Relaxed crystal structures

BiU2N2 (I4/mmm), relaxed in r2SCAN+rVV10:
{"group": "I4/mmm", "cell": {"a": 3.918, "c": 12.489}, "sites": [["Bi", "2a", 0, 0, 0], ["U", "4e", 0, 0, 0.3397], ["N", "4d", 0, 0.5, 0.25]]}

MnTh2N2 (I4/mmm), relaxed in r2SCAN+rVV10:
{"group": "I4/mmm", "cell": {"a": 4.131, "c": 12.905}, "sites": [["Mn", "2a", 0, 0, 0], ["Th", "4e", 0, 0, 0.3366], ["N", "4d", 0, 0.5, 0.25]]}

MnTh2N2 (I4/mmm), no spin, relaxed in r2SCAN+rVV10:
{"group": "I4/mmm", "cell": {"a": 4.036, "c": 12.453}, "sites": [["Mn", "2a", 0, 0, 0], ["Th", "4e", 0, 0, 0.3443], ["N", "4d", 0, 0.5, 0.25]]}

Mg2MnN2 (I4/mmm), relaxed in r2SCAN+rVV10:
{"group": "I4/mmm", "cell": {"a": 3.874, "c": 10.801}, "sites": [["Mn", "2a", 0, 0, 0], ["N", "4e", 0, 0, 0.1749], ["Mg", "4d", 0, 0.5, 0.25]]}

Mg2BeN2 (I4/mmm), relaxed in r2SCAN+rVV10:
{"group": "I4/mmm", "cell": {"a": 3.896, "c": 9.244}, "sites": [["Be", "2a", 0, 0, 0], ["N", "4e", 0, 0, 0.165], ["Mg", "4d", 0, 0.5, 0.25]]}

Nb2SbN2 (I4/mmm), relaxed in r2SCAN+rVV10:
{"group": "I4/mmm", "cell": {"a": 3.617, "c": 11.023}, "sites": [["Sb", "2a", 0, 0, 0], ["Nb", "4e", 0, 0, 0.3445], ["N", "4d", 0, 0.5, 0.25]]}

Zr2SbN2 (I4/mmm), relaxed in r2SCAN+rVV10:
{"group": "I4/mmm", "cell": {"a": 3.728, "c": 12.713}, "sites": [["Sb", "2a", 0, 0, 0], ["Zr", "4e", 0, 0, 0.3277], ["N", "4d", 0, 0.5, 0.25]]}

U2N2Te (I4/mmm), relaxed in r2SCAN+rVV10:
{"group": "I4/mmm", "cell": {"a": 3.883, "c": 12.692}, "sites": [["Te", "2a", 0, 0, 0], ["U", "4e", 0, 0, 0.3408], ["N", "4d", 0, 0.5, 0.25]]}

MnU2N2 (I4/mmm), relaxed in r2SCAN+rVV10:
{"group": "I4/mmm", "cell": {"a": 3.928, "c": 11.913}, "sites": [["Mn", "2a", 0, 0, 0], ["U", "4e", 0, 0, 0.3431], ["N", "4d", 0, 0.5, 0.25]]}
